Relaxed point defects in CdZnGe2P4 (I-4)

Each is one defect in a periodic cell, named by the atoms that it adds and removes. Nearby atoms may have rearranged, and its site needn't be the most stable one. Unless it was free, the lattice is the bulk crystal's, which may come from another functional.

One interstitial H atom (Cd6Ge12HP24Zn6, charge +1), relaxed in r2SCAN:
49
Lattice="2.7972 -8.3916 -5.4084 2.7972 8.3916 -5.4084 8.3916 -2.7972 5.4084" pbc="T T T"
Zn 5.54 -2.786 -8.126
Ge 8.368 -0.001 -8.114
Zn 5.583 2.8 -8.109
P 4.194 1.298 -6.863
P 4.252 -4.298 -6.815
P 6.884 -1.296 -6.833
Ge 5.468 -0.043 -5.49
Ge 5.559 -5.598 -5.399
Cd 8.325 -2.807 -5.42
Cd 13.982 -2.801 -5.403
P 6.644 1.508 -4.153
P 9.922 -1.4 -4.063
P 4.275 -6.926 -3.986
P 6.872 -4.282 -3.992
P 12.464 -4.281 -4.028
P 4.274 -1.34 -3.977
P 4.242 4.323 -4.019
H 7.042 0.531 -3.192
Zn 8.371 -5.604 -2.698
Ge 11.172 -2.854 -2.731
Ge 5.595 -2.814 -2.709
Zn 2.777 0.011 -2.703
Ge 5.464 2.898 -2.66
Zn 8.37 5.612 -2.7
Zn 8.764 -0.264 -2.438
P 9.721 -9.694 -1.409
P 7.054 -7.118 -1.408
P 4.128 -4.104 -1.387
P 9.703 -4.113 -1.404
P 1.471 -1.492 -1.408
P 7.057 -1.51 -1.383
P 4.094 1.502 -1.394
P 9.727 1.551 -1.399
P 7.033 4.108 -1.419
Ge 8.406 -8.391 -0.013
Cd 5.669 -5.583 0.001
Cd 11.176 -5.608 0.008
Ge 2.797 -2.782 -0.006
Ge 8.395 -2.813 0.017
Cd 5.581 0.012 0.011
Cd 11.173 0.004 0.015
Ge 8.334 2.792 -0.003
P 9.674 -7.066 1.421
P 7.094 -4.114 1.442
P 4.077 -1.457 1.415
P 9.676 -1.462 1.416
P 7.077 1.461 1.423
Ge 8.411 -5.582 2.7
Ge 8.383 -0.002 2.711

One interstitial H atom (Cd6Ge12HP24Zn6, charge -1), relaxed in r2SCAN:
49
Lattice="2.7972 -8.3916 -5.4084 2.7972 8.3916 -5.4084 8.3916 -2.7972 5.4084" pbc="T T T"
Zn 5.606 -2.775 -8.136
P 4.31 1.294 -6.858
P 4.304 -4.269 -6.814
P 6.957 -1.295 -6.832
Ge 5.625 -5.577 -5.412
Cd 2.807 -2.769 -5.409
Cd 8.433 -2.802 -5.423
Ge 5.624 0.007 -5.44
Cd 2.935 2.741 -5.333
P 4.334 -6.917 -4.001
P 12.487 -4.254 -4.022
P 6.906 -4.243 -3.99
P 4.325 -1.303 -4.009
P 9.929 -1.313 -4.028
P 6.898 1.381 -4.048
P 4.36 4.302 -3.994
Zn 2.804 -5.567 -2.761
Zn 8.317 -0.045 -2.832
Ge 5.634 -8.378 -2.699
Ge 5.58 -2.802 -2.708
Ge 11.201 -2.786 -2.72
Zn 2.851 0.003 -2.665
Ge 5.638 2.826 -2.697
Zn 8.336 -5.556 -2.606
Ge 11.087 2.718 -2.565
P 7.027 -1.486 -1.452
P 9.754 -9.678 -1.395
P 4.129 -4.102 -1.419
P 9.729 -4.044 -1.4
P 1.523 -1.497 -1.446
P 4.18 1.536 -1.4
P 7.131 4.116 -1.428
P 7.045 -7.089 -1.343
P 9.354 1.054 -1.035
H 8.529 0.24 -0.169
Ge 8.453 -8.359 0.01
Cd 5.652 -5.492 0.05
Ge 2.83 -2.754 -0.027
Ge 8.406 -2.728 -0.011
Cd 0.06 -0.018 -0.025
Cd 5.633 0.033 0.029
Ge 8.312 2.78 0.069
P 9.709 -7.009 1.411
P 7.21 -4.08 1.42
P 4.13 -1.455 1.42
P 9.728 -1.475 1.473
P 7.025 1.517 1.544
Zn 5.676 -2.78 2.656
Ge 8.418 0.021 2.728

One interstitial H atom (Cd6Ge12HP24Zn6, atomic moments summing to 0.6 μB), loosely relaxed in r2SCAN:
49
Lattice="2.7972 -8.3916 -5.4084 2.7972 8.3916 -5.4084 8.3916 -2.7972 5.4084" pbc="T T T"
Zn 5.588 -2.807 -8.111
Ge 8.381 0.001 -8.116
Zn 5.588 2.803 -8.108
P 4.283 -4.323 -6.819
P 6.92 -1.302 -6.816
P 4.267 1.294 -6.82
Ge 5.616 -5.601 -5.402
Cd 2.831 -2.83 -5.407
Cd 8.401 -2.812 -5.411
Ge 5.594 0 -5.412
Ge 11.187 -0.015 -5.4
Cd 2.824 8.381 -5.391
H 8.729 -5.913 -4.978
P 4.303 -6.912 -3.992
P 12.485 -4.262 -3.997
P 6.867 -4.233 -3.974
P 4.283 -1.312 -4.001
P 9.886 -1.332 -3.992
P 6.889 1.336 -4.003
P 4.291 4.269 -4.011
Ge 5.564 -2.779 -2.716
Ge 11.191 -2.796 -2.711
Zn 2.778 0.01 -2.721
Zn 8.388 0.013 -2.709
Ge 5.591 2.803 -2.723
Zn 8.33 -5.514 -2.586
P 4.105 1.5 -1.452
P 7.076 4.152 -1.491
P 9.712 -9.713 -1.387
P 7.057 -7.115 -1.396
P 4.12 -4.085 -1.406
P 9.753 -4.089 -1.382
P 1.468 -1.502 -1.424
P 7.084 -1.526 -1.436
P 9.718 1.512 -1.41
Cd 5.564 -0.081 -0.088
Ge 8.395 2.877 -0.07
Cd 5.595 -5.588 0.002
Ge 2.791 -2.792 -0.005
Ge 8.407 -2.799 -0.006
Cd 11.185 -0.003 -0.001
P 6.842 1.706 1.195
P 9.685 -7.063 1.41
P 7.106 -4.122 1.396
P 9.677 -1.462 1.41
P 4.08 -1.447 1.397
Ge 8.391 -5.595 2.694
Zn 5.605 -2.762 2.657
Ge 8.387 -0.032 2.733

One interstitial C atom (CCd6Ge12P24Zn6, charge +2), loosely relaxed in r2SCAN:
49
Lattice="2.7972 -8.3916 -5.4084 2.7972 8.3916 -5.4084 8.3916 -2.7972 5.4084" pbc="T T T"
Zn 5.61 -2.704 -8.165
Zn 5.58 2.78 -8.099
P 4.284 -4.252 -6.872
P 6.914 -1.216 -6.823
P 4.269 1.326 -6.786
Cd 8.428 -2.72 -5.47
Ge 5.581 -5.527 -5.428
Cd 2.816 -2.772 -5.43
Ge 5.572 0.017 -5.382
Ge 11.067 0.134 -5.388
Cd 2.828 2.827 -5.356
Cd 8.325 2.809 -5.36
P 4.163 -6.842 -4.133
P 6.913 -4.212 -4.053
P 12.512 -4.175 -4.049
P 4.305 -1.336 -3.987
P 9.877 -1.29 -3.998
P 6.885 1.311 -3.959
P 4.365 4.303 -3.952
Zn 8.629 4.915 -2.803
Zn 8.405 -5.508 -2.747
Ge 5.618 -2.794 -2.72
Ge 11.216 -2.738 -2.724
Zn 2.826 -0.032 -2.678
Zn 8.386 -0.008 -2.673
Ge 5.59 2.748 -2.676
Ge 11.349 2.667 -2.651
Ge 5.419 -8.123 -2.649
P 9.419 -9.497 -1.637
P 9.775 -4.061 -1.457
P 7.015 -6.933 -1.446
P 4.153 -4.088 -1.422
P 7.071 -1.534 -1.38
P 4.093 1.488 -1.359
P 9.753 1.482 -1.397
P 7.048 4.035 -1.387
P 1.521 -1.503 -1.345
Ge 2.896 -2.815 0.035
Ge 8.466 -2.802 -0.024
Cd 5.715 0.073 -0.047
Ge 8.455 2.815 -0.002
P 7.381 -4.378 1.301
P 9.772 -7.109 1.378
P 9.72 -1.487 1.436
P 7.132 1.531 1.398
P 4.072 -1.193 1.632
C 5.486 -1.52 2.496
Ge 8.464 0.07 2.594
Cd 8.248 -2.749 5.184

One interstitial C atom (CCd6Ge12P24Zn6, charge +4), loosely relaxed in r2SCAN:
49
Lattice="2.7972 -8.3916 -5.4084 2.7972 8.3916 -5.4084 8.3916 -2.7972 5.4084" pbc="T T T"
Zn 6.043 -2.699 -8.221
Zn 5.591 2.818 -8.074
P 4.117 -4.151 -7.165
P 6.947 -1.21 -6.758
P 4.231 1.332 -6.816
Cd 8.41 -2.781 -5.425
Ge 5.529 0.041 -5.404
Ge 11.207 -0.034 -5.388
Ge 5.837 -5.718 -5.146
P 4.316 4.183 -4.141
P 4.315 -1.352 -4.005
P 9.873 -1.327 -4.016
P 6.887 1.323 -4.047
P 4.306 -6.919 -3.925
P 12.271 -4.469 -3.9
P 6.98 -4.199 -3.938
P 10.332 -6.71 -3.784
C 11.76 -5.983 -3.036
Zn 8.352 -0.002 -2.771
Ge 5.597 2.789 -2.801
Ge 5.647 -8.391 -2.667
Ge 5.606 -2.775 -2.664
Zn 2.766 -0.092 -2.711
Zn 8.404 -5.573 -2.617
Ge 11.11 -2.714 -2.641
P 9.722 1.484 -1.544
P 4.027 1.6 -1.492
P 6.962 4.156 -1.543
P 7.145 -7.122 -1.42
P 4.179 -4.118 -1.418
P 9.686 -4.041 -1.376
P 1.482 -1.578 -1.414
P 7.078 -1.439 -1.395
P 9.664 -9.881 -1.285
Ge 8.347 2.851 -0.327
Cd 5.311 -0.127 -0.227
Cd 5.635 -5.632 -0.028
Cd 11.153 -5.538 0.036
Ge 2.854 -2.836 -0.04
Ge 8.332 -2.783 0.031
Cd 0.161 -0.064 0.025
Cd 11.064 0.006 -0.038
P 9.741 -7.101 1.378
P 7.091 -4.16 1.39
P 4.082 -1.48 1.433
P 9.713 -1.537 1.405
Ge 8.425 -5.61 2.629
Zn 5.611 -2.822 2.638
Ge 8.325 -0.305 2.775

One interstitial C atom (CCd6Ge12P24Zn6), loosely relaxed in r2SCAN:
49
Lattice="2.7972 -8.3916 -5.4084 2.7972 8.3916 -5.4084 8.3916 -2.7972 5.4084" pbc="T T T"
Zn 5.636 -2.722 -8.17
P 4.313 -4.197 -6.872
P 6.921 -1.244 -6.853
P 4.291 1.31 -6.817
Cd 8.45 -2.728 -5.494
Ge 5.579 -5.504 -5.445
Cd 2.817 -2.762 -5.417
Ge 5.592 -0.007 -5.409
Cd 2.865 2.824 -5.376
Cd 8.378 2.803 -5.397
P 4.175 -6.842 -4.149
P 6.92 -4.21 -4.04
P 12.51 -4.195 -4.045
P 4.303 -1.313 -3.976
P 9.894 -1.29 -4.014
P 6.883 1.319 -3.991
P 4.38 4.323 -3.988
Zn 8.473 4.837 -2.76
Ge 5.469 -8.222 -2.75
Zn 2.832 -5.588 -2.69
Zn 8.398 -5.531 -2.726
Ge 5.618 -2.788 -2.712
Ge 11.208 -2.757 -2.725
Zn 2.757 -0.019 -2.701
Zn 8.401 0.001 -2.692
Ge 5.526 2.73 -2.722
P 9.425 -9.593 -1.655
P 7.023 -7.004 -1.458
P 4.157 -4.046 -1.381
P 9.746 -4.045 -1.42
P 7.074 -1.503 -1.393
P 4.039 1.517 -1.438
P 9.766 1.483 -1.404
P 1.529 -1.491 -1.317
P 6.978 3.909 -1.348
Cd 5.707 0.176 -0.136
Ge 8.339 -8.308 -0.019
Ge 8.443 -2.754 0.014
Ge 8.444 2.766 0.031
Ge 2.97 -2.701 0.119
P 9.77 -7.101 1.396
P 7.338 -4.326 1.358
P 9.713 -1.422 1.435
P 7.143 1.515 1.433
P 4.266 -1.066 1.507
C 5.352 -1.638 2.71
Ge 8.412 0.061 2.726
Ge 8.555 -5.698 2.763
Cd 8.215 -2.725 5.174

One interstitial C atom (CCd6Ge12P24Zn6, charge +1, atomic moments summing to 0.5 μB), loosely relaxed in r2SCAN:
49
Lattice="2.7972 -8.3916 -5.4084 2.7972 8.3916 -5.4084 8.3916 -2.7972 5.4084" pbc="T T T"
Zn 5.609 -2.729 -8.152
Zn 5.616 2.788 -8.089
P 4.271 -4.241 -6.861
P 6.922 -1.241 -6.834
P 4.281 1.315 -6.8
Cd 8.436 -2.737 -5.47
Ge 5.573 -5.53 -5.437
Cd 2.806 -2.762 -5.422
Ge 5.585 0.003 -5.398
Cd 2.849 2.824 -5.362
Cd 8.338 2.804 -5.383
P 4.183 -6.86 -4.122
P 6.901 -4.214 -4.046
P 12.515 -4.192 -4.041
P 4.3 -1.321 -3.985
P 9.891 -1.293 -4.008
P 6.88 1.315 -3.972
P 4.364 4.319 -3.967
Zn 8.555 4.855 -2.807
Ge 5.464 -8.195 -2.691
Zn 8.395 -5.519 -2.736
Ge 5.609 -2.787 -2.713
Ge 11.216 -2.751 -2.725
Zn 2.782 -0.021 -2.697
Zn 8.4 -0.002 -2.688
Ge 5.552 2.75 -2.705
Ge 11.358 2.682 -2.641
P 9.453 -9.538 -1.624
P 7.018 -6.968 -1.444
P 4.145 -4.053 -1.389
P 9.756 -4.05 -1.443
P 7.073 -1.515 -1.395
P 4.061 1.513 -1.421
P 9.763 1.482 -1.401
P 7.019 3.977 -1.373
P 1.529 -1.493 -1.325
Cd 5.709 0.146 -0.126
Ge 8.307 -8.276 0.009
Ge 8.45 -2.776 -0.01
Ge 8.455 2.796 0.01
Ge 2.936 -2.738 0.106
P 7.369 -4.368 1.315
P 9.779 -7.11 1.394
P 9.702 -1.448 1.434
P 7.126 1.539 1.4
P 4.202 -1.091 1.536
C 5.438 -1.61 2.617
Ge 8.411 0.075 2.642
Cd 8.233 -2.735 5.189

One interstitial C atom (CCd6Ge12P24Zn6, charge +3, atomic moments summing to 0.5 μB), loosely relaxed in r2SCAN:
49
Lattice="2.7972 -8.3916 -5.4084 2.7972 8.3916 -5.4084 8.3916 -2.7972 5.4084" pbc="T T T"
Zn 6.023 -2.737 -8.115
Zn 5.606 2.794 -8.063
P 4.169 -4.122 -7.245
P 4.23 1.322 -6.801
P 6.995 -1.207 -6.74
Cd 8.399 -2.814 -5.383
Ge 5.554 0.034 -5.404
Ge 11.221 -0.047 -5.385
Ge 5.593 -5.583 -5.278
P 4.337 4.233 -4.126
P 6.92 -4.247 -3.968
P 4.324 -1.36 -4.018
P 9.879 -1.335 -4.008
P 6.883 1.328 -4.025
P 4.31 -6.946 -3.906
P 12.274 -4.493 -3.882
C 11.689 -6.018 -3.094
Zn 8.363 -0.004 -2.758
Ge 5.564 2.789 -2.792
Ge 5.664 -8.385 -2.664
Zn 8.367 -5.573 -2.654
Ge 5.622 -2.78 -2.676
Zn 2.8 -0.062 -2.724
Ge 11.115 -2.735 -2.64
P 9.729 1.493 -1.532
P 4.013 1.614 -1.468
P 6.955 4.156 -1.548
P 7.154 -7.126 -1.407
P 4.192 -4.113 -1.416
P 9.677 -4.066 -1.394
P 1.504 -1.559 -1.425
P 7.075 -1.44 -1.39
P 9.69 -9.898 -1.272
Ge 8.338 2.86 -0.318
Cd 5.378 -0.031 -0.184
Cd 5.635 -5.637 -0.018
Cd 11.171 -5.56 0.009
Ge 2.881 -2.811 -0.044
Ge 8.342 -2.795 0.014
Cd 11.089 0.028 -0.012
Cd 0.166 -0.097 0.064
P 9.758 -7.113 1.383
P 7.104 -4.163 1.396
P 4.12 -1.455 1.425
P 9.71 -1.543 1.388
P 7.444 1.644 1.588
Ge 8.445 -5.614 2.634
Zn 5.615 -2.821 2.642
Ge 8.34 -0.304 2.772

One interstitial Al atom (AlCd6Ge12P24Zn6, charge +3), relaxed in r2SCAN:
49
Lattice="2.7972 -8.3916 -5.4084 2.7972 8.3916 -5.4084 8.3916 -2.7972 5.4084" pbc="T T T"
Zn 5.607 -2.808 -8.167
Ge 8.205 -0.028 -8.121
Zn 5.574 2.777 -8.123
P 4.344 -4.263 -6.783
P 6.862 -1.344 -6.8
P 4.271 1.284 -6.837
Ge 5.637 -5.606 -5.412
Cd 2.834 -2.816 -5.377
Cd 8.384 -2.798 -5.415
Ge 5.57 -0.006 -5.419
Cd 2.837 2.815 -5.437
Cd 2.819 8.246 -5.367
Ge 11.182 -0.022 -5.273
P 4.245 -6.91 -4.061
P 6.922 -4.289 -4.004
P 12.428 -4.313 -3.993
P 9.869 -1.375 -3.967
P 4.324 -1.343 -3.996
P 6.917 1.304 -4.042
P 4.34 4.286 -4.034
Al 8.405 -8.41 -2.892
Ge 5.614 2.777 -2.779
Zn 8.434 -5.472 -2.67
Ge 5.624 -2.814 -2.748
Ge 11.185 -2.813 -2.684
Zn 2.834 -0.027 -2.733
Zn 8.384 0.002 -2.721
Ge 11.184 2.784 -2.699
Zn 8.375 5.454 -2.71
P 4.162 -4.119 -1.479
P 1.492 -1.507 -1.453
P 4.122 1.525 -1.467
P 9.743 -9.64 -1.409
P 7.047 -7.183 -1.43
P 7.109 -1.553 -1.446
P 9.718 1.476 -1.428
P 7.008 4.067 -1.419
P 9.771 -4.097 -1.347
Cd 5.61 -0.012 -0.248
Ge 2.805 -2.86 -0.113
Ge 8.398 2.811 -0.09
Cd 5.572 -5.522 0.04
Ge 8.427 -2.786 0.005
P 9.697 -7.042 1.432
P 7.137 -4.126 1.397
P 4.039 -1.463 1.442
P 9.764 -1.478 1.389
P 7.168 1.444 1.475
Ge 8.594 -0.001 2.726

One interstitial Al atom (AlCd6Ge12P24Zn6, charge +1), relaxed in r2SCAN:
49
Lattice="2.7972 -8.3916 -5.4084 2.7972 8.3916 -5.4084 8.3916 -2.7972 5.4084" pbc="T T T"
Ge 8.218 0.058 -8.163
Zn 5.596 -2.778 -8.144
Zn 5.577 2.817 -8.069
P 4.307 -4.281 -6.847
P 6.884 -1.297 -6.815
P 4.276 1.276 -6.829
Cd 2.86 2.843 -5.464
Ge 5.57 -5.592 -5.418
Cd 2.82 -2.846 -5.409
Cd 8.392 -2.776 -5.427
Ge 5.566 -0.017 -5.4
Cd 2.778 8.316 -5.371
Cd 8.348 2.84 -5.332
Ge 11.172 -0.012 -5.246
P 4.165 -6.853 -4.048
P 6.874 -4.255 -4.027
P 12.425 -4.28 -3.989
P 4.292 -1.357 -3.987
P 6.872 1.312 -3.989
P 4.324 4.306 -4.019
P 9.845 -1.367 -3.915
Al 8.391 -8.369 -2.797
Zn 8.34 -5.475 -2.666
Ge 5.591 -2.818 -2.724
Ge 11.168 -2.815 -2.666
Zn 2.805 -0.04 -2.723
Zn 8.373 0.013 -2.69
Ge 5.583 2.808 -2.74
Zn 8.444 5.485 -2.702
P 4.084 1.538 -1.461
P 9.765 -9.64 -1.407
P 6.998 -7.122 -1.388
P 4.137 -4.089 -1.397
P 9.736 -4.123 -1.364
P 1.47 -1.486 -1.401
P 7.099 -1.549 -1.445
P 9.723 1.508 -1.431
P 7.041 4.087 -1.42
Cd 5.597 0 -0.249
Ge 2.817 -2.773 -0.029
Ge 8.429 -2.796 0.002
Ge 8.384 2.795 -0.044
P 9.81 -1.492 1.344
P 7.149 -4.139 1.401
P 9.72 -7.041 1.47
P 4.146 -1.406 1.46
P 7.082 1.437 1.461
Ge 8.41 -5.594 2.704
Ge 8.554 -0.054 2.653

One interstitial Al atom (AlCd6Ge12P24Zn6, charge -1), loosely relaxed in r2SCAN:
49
Lattice="2.7972 -8.3916 -5.4084 2.7972 8.3916 -5.4084 8.3916 -2.7972 5.4084" pbc="T T T"
Zn 5.55 -2.765 -8.137
P 4.444 1.221 -7.026
P 4.251 -4.181 -6.761
P 6.948 -1.316 -6.835
Cd 3.177 2.786 -5.594
Ge 5.598 -5.529 -5.442
Cd 8.459 -2.791 -5.443
Ge 5.628 -0.004 -5.435
Cd 2.793 -2.71 -5.313
Ge 11.153 0.061 -5.335
P 12.481 -4.245 -4.081
P 4.335 -6.884 -4.043
P 6.841 -4.161 -4.035
P 9.862 -1.298 -3.961
P 6.898 1.374 -4.012
P 4.323 4.321 -4
P 9.629 -6.728 -3.909
P 4.334 -1.264 -3.942
Zn 2.849 -5.502 -2.831
Ge 11.193 -2.822 -2.763
Ge 5.585 -8.357 -2.698
Zn 8.103 -5.533 -2.712
Ge 5.582 -2.774 -2.692
Zn 8.295 -0.021 -2.71
Ge 5.62 2.851 -2.725
Ge 11.06 2.786 -2.555
Zn 2.9 0.011 -2.546
P 9.746 -4.283 -1.619
P 7.135 4.139 -1.479
P 4.109 -4.061 -1.409
P 1.499 -1.457 -1.419
P 4.188 1.587 -1.388
P 9.671 -9.577 -1.338
P 6.975 -7.068 -1.332
P 7.134 -1.55 -1.344
P 9.452 1.153 -1.015
Ge 8.572 -3.028 -0.13
Ge 2.805 -2.722 -0.01
Cd 5.62 0.019 0.001
Cd 5.61 -5.458 0.083
Ge 8.258 2.805 0.061
Al 8.713 -0.37 0.621
P 10.305 -1.983 0.945
P 9.649 -6.98 1.449
P 7.2 -4.033 1.423
P 4.105 -1.415 1.42
Zn 5.67 -2.691 2.658
Ge 8.199 0.265 2.847
Cd 8.409 -2.743 5.359

One interstitial Al atom (AlCd6Ge12P24Zn6, atomic moments summing to 0.5 μB), relaxed in r2SCAN:
49
Lattice="2.7972 -8.3916 -5.4084 2.7972 8.3916 -5.4084 8.3916 -2.7972 5.4084" pbc="T T T"
Cd 5.598 -0.007 -10.757
Zn 5.592 -2.926 -8.077
Ge 8.352 0.01 -8.079
Zn 5.516 2.86 -8.003
P 6.878 -1.336 -6.851
P 4.249 -4.355 -6.756
P 4.233 1.281 -6.795
Al 8.332 -5.556 -5.445
Cd 2.841 -2.778 -5.389
Cd 8.419 -2.667 -5.422
Ge 5.611 -0.005 -5.446
Ge 5.557 5.617 -5.399
Ge 5.456 -5.661 -5.282
P 7.088 1.264 -4.195
P 6.908 -4.28 -3.969
P 12.518 -4.319 -3.953
P 9.952 -1.332 -3.975
P 4.287 -1.242 -3.985
P 4.306 4.254 -4.028
P 4.172 -6.917 -3.831
Ge 5.661 2.655 -2.973
Ge 11.21 -2.838 -2.699
Ge 5.538 -2.732 -2.732
Zn 2.782 -0.014 -2.704
Zn 8.412 -0.027 -2.722
Zn 8.4 -5.573 -2.605
P 7.069 4.034 -1.495
P 9.733 -9.712 -1.372
P 7.098 -7.13 -1.422
P 9.732 -4.085 -1.378
P 4.106 -4.021 -1.393
P 1.46 -1.469 -1.401
P 7.077 -1.495 -1.417
P 9.738 1.492 -1.434
P 4.091 1.607 -1.435
Cd 5.682 -5.509 -0.118
Ge 8.431 -8.386 0.012
Ge 8.42 -2.77 0.013
Cd 5.523 -0.102 -0.048
Cd 11.172 -0.005 0.009
Ge 8.456 2.782 -0.008
P 9.698 -7.022 1.426
P 7.098 -4.093 1.407
P 4.033 -1.45 1.441
P 9.738 -1.487 1.445
P 7.01 1.518 1.373
Ge 8.395 -5.561 2.696
Zn 5.607 -2.726 2.677
Ge 8.418 -0.041 2.698

One interstitial Al atom (AlCd6Ge12P24Zn6, charge +2, atomic moments summing to 0.5 μB), relaxed in r2SCAN:
49
Lattice="2.7972 -8.3916 -5.4084 2.7972 8.3916 -5.4084 8.3916 -2.7972 5.4084" pbc="T T T"
Zn 5.611 -2.809 -8.165
Ge 8.221 0.006 -8.141
Zn 5.582 2.784 -8.106
P 4.33 -4.277 -6.816
P 6.875 -1.33 -6.814
P 4.277 1.274 -6.836
Cd 2.848 2.82 -5.454
Ge 5.609 -5.609 -5.421
Cd 2.832 -2.835 -5.394
Cd 8.391 -2.792 -5.425
Ge 5.574 -0.017 -5.414
Cd 8.366 2.845 -5.359
Cd 2.802 8.279 -5.375
Ge 11.184 -0.019 -5.268
P 4.217 -6.895 -4.059
P 6.901 -4.279 -4.021
P 12.438 -4.304 -3.993
P 4.317 -1.356 -3.995
P 9.862 -1.372 -3.95
P 6.899 1.303 -4.02
P 4.341 4.284 -4.037
Al 8.403 -8.396 -2.854
Ge 5.603 2.785 -2.762
Zn 8.399 -5.481 -2.681
Ge 5.613 -2.823 -2.737
Ge 11.184 -2.817 -2.685
Zn 2.825 -0.044 -2.729
Zn 8.382 0.002 -2.71
Zn 8.414 5.467 -2.711
P 4.108 1.522 -1.467
P 9.762 -9.649 -1.411
P 7.03 -7.153 -1.412
P 4.153 -4.115 -1.444
P 9.762 -4.116 -1.366
P 7.111 -1.56 -1.449
P 1.481 -1.505 -1.431
P 9.724 1.487 -1.434
P 7.03 4.073 -1.425
Cd 5.612 -0.013 -0.254
Ge 2.816 -2.822 -0.08
Ge 8.4 2.802 -0.071
Ge 8.435 -2.802 -0.002
P 9.715 -7.05 1.448
P 7.144 -4.138 1.393
P 9.79 -1.495 1.365
P 4.096 -1.438 1.44
P 7.14 1.43 1.459
Ge 8.401 -5.607 2.699
Ge 8.581 -0.036 2.69

One interstitial Cl atom (Cd6ClGe12P24Zn6, charge -1), loosely relaxed in r2SCAN:
49
Lattice="2.7972 -8.3916 -5.4084 2.7972 8.3916 -5.4084 8.3916 -2.7972 5.4084" pbc="T T T"
Cd 5.592 0.006 -10.803
Zn 5.509 -2.748 -8.018
P 6.948 -1.297 -6.867
P 4.236 -4.332 -6.823
P 4.235 1.321 -6.826
Ge 5.628 -5.621 -5.46
Cd 8.39 -2.831 -5.469
Ge 5.594 -0.015 -5.486
Ge 11.165 -0.008 -5.412
Ge 5.633 5.519 -5.409
Cd 2.836 2.784 -5.328
Cl 2.796 5.614 -4.963
P 4.319 -1.345 -4.072
P 6.957 1.219 -4.07
P 4.332 -6.928 -4.023
P 6.902 -4.276 -4.038
P 9.775 -1.272 -4.044
P 12.268 -4.042 -3.799
P 4.528 4.086 -3.838
Ge 5.623 -8.418 -2.758
Ge 5.593 -2.819 -2.752
Zn 2.846 0.002 -2.796
Zn 2.788 -5.609 -2.726
Zn 8.382 -5.585 -2.704
Zn 8.331 -0.037 -2.73
Ge 5.788 2.638 -2.684
Ge 11.172 2.763 -2.688
Zn 8.361 5.544 -2.663
Ge 10.971 -2.649 -2.626
P 1.579 -1.491 -1.515
P 9.624 1.42 -1.457
P 9.69 -9.713 -1.397
P 7.07 -7.117 -1.445
P 4.158 -4.125 -1.448
P 7.023 -1.521 -1.423
P 4.161 1.454 -1.444
P 7.093 4.023 -1.361
P 9.627 -4.057 -1.349
Cd 5.609 -5.624 -0.025
Cd 11.157 -5.592 -0.031
Ge 8.296 -2.805 0.045
Cd 5.593 -0.013 0.019
Ge 8.418 2.825 0.083
P 9.672 -7.069 1.395
P 7.047 -4.161 1.443
P 4.127 -1.512 1.404
P 9.636 -1.473 1.411
P 7.081 1.465 1.43
Ge 8.35 -0.024 2.707

One interstitial Cl atom (Cd6ClGe12P24Zn6, charge +1), loosely relaxed in r2SCAN:
49
Lattice="2.7972 -8.3916 -5.4084 2.7972 8.3916 -5.4084 8.3916 -2.7972 5.4084" pbc="T T T"
Ge 8.428 -0.052 -8.077
Zn 5.582 2.8 -8.107
Zn 6.208 -3.223 -7.641
P 4.239 1.288 -6.853
P 4.351 -4.477 -6.664
P 7.022 -1.287 -6.713
Cd 2.841 -2.851 -5.401
Ge 5.539 -0.05 -5.436
Cd 8.384 2.762 -5.43
Ge 5.6 5.566 -5.421
Ge 5.657 -5.773 -5.308
Cd 8.43 -2.865 -5.326
P 12.008 -3.799 -4.453
P 6.855 1.287 -4.065
P 4.299 4.154 -4.088
P 6.905 -4.327 -3.97
P 4.299 -1.374 -3.994
P 9.77 -1.186 -4.032
P 4.301 -6.999 -3.906
Cl 12.571 -5.262 -3.118
Ge 5.524 2.681 -2.811
Zn 8.432 -5.595 -2.691
Ge 5.603 -2.839 -2.71
Ge 10.99 -2.593 -2.699
Zn 2.787 -0.055 -2.707
Zn 8.286 0.049 -2.71
Ge 11.157 2.776 -2.735
P 6.898 4.093 -1.591
P 9.708 -9.679 -1.443
P 7.083 -7.089 -1.436
P 4.127 -4.111 -1.415
P 9.753 -4.103 -1.398
P 1.455 -1.561 -1.424
P 7.079 -1.547 -1.43
P 4.147 1.393 -1.406
P 9.656 1.524 -1.438
Ge 8.162 2.801 -0.216
Cd 0.114 0.06 -0.085
Ge 8.39 -8.366 -0.028
Ge 8.389 -2.833 -0.011
Cd 5.647 -0.058 0.01
Cd 11.088 -0.021 -0.047
P 9.681 -7.071 1.407
P 7.08 -4.156 1.383
P 4.084 -1.486 1.395
P 9.689 -1.517 1.409
P 7.102 1.469 1.398
Zn 5.591 -2.809 2.65
Ge 8.435 -0.017 2.686

One interstitial Cl atom (Cd6ClGe12P24Zn6, atomic moments summing to 0.6 μB), loosely relaxed in r2SCAN:
49
Lattice="2.7972 -8.3916 -5.4084 2.7972 8.3916 -5.4084 8.3916 -2.7972 5.4084" pbc="T T T"
Cl 5.14 -1.988 -9.411
Ge 8.422 -0.074 -8.098
Zn 5.598 2.766 -8.119
Zn 6.091 -3.173 -7.73
P 4.316 -4.364 -6.77
P 4.317 1.218 -6.837
P 7.12 -1.376 -6.67
Ge 5.634 -5.682 -5.386
Cd 2.832 -2.827 -5.412
Ge 5.628 -0.112 -5.443
Cd 8.419 2.742 -5.432
Ge 5.596 5.532 -5.421
Cd 8.595 -2.901 -5.267
P 11.428 -3.446 -4.795
P 6.915 1.234 -4.073
P 4.35 4.077 -4.069
P 4.33 -6.973 -3.954
P 6.919 -4.31 -3.99
P 4.329 -1.381 -4.003
P 9.831 -1.15 -3.896
Ge 5.574 2.611 -2.843
Zn 8.424 -5.62 -2.703
Ge 5.609 -2.85 -2.704
Ge 11.081 -2.703 -2.658
Zn 2.807 -0.057 -2.735
Ge 11.182 2.745 -2.728
Zn 8.357 5.532 -2.718
Zn 8.292 0.05 -2.642
P 6.919 3.972 -1.594
P 9.728 -9.68 -1.478
P 1.504 -1.576 -1.472
P 7.097 -7.131 -1.44
P 4.14 -4.142 -1.411
P 9.727 -4.12 -1.384
P 7.064 -1.556 -1.397
P 4.131 1.407 -1.426
P 9.7 1.49 -1.417
Cd 0.159 0.106 -0.173
Cd 11.163 -0.067 -0.075
Ge 8.267 2.797 -0.141
Ge 8.404 -8.404 -0.006
Ge 8.385 -2.846 0.015
Cd 5.623 -0.035 0.023
P 9.712 -7.085 1.397
P 7.086 -4.172 1.41
P 4.093 -1.514 1.393
P 9.698 -1.507 1.397
P 7.132 1.48 1.393
Ge 8.431 0.007 2.653
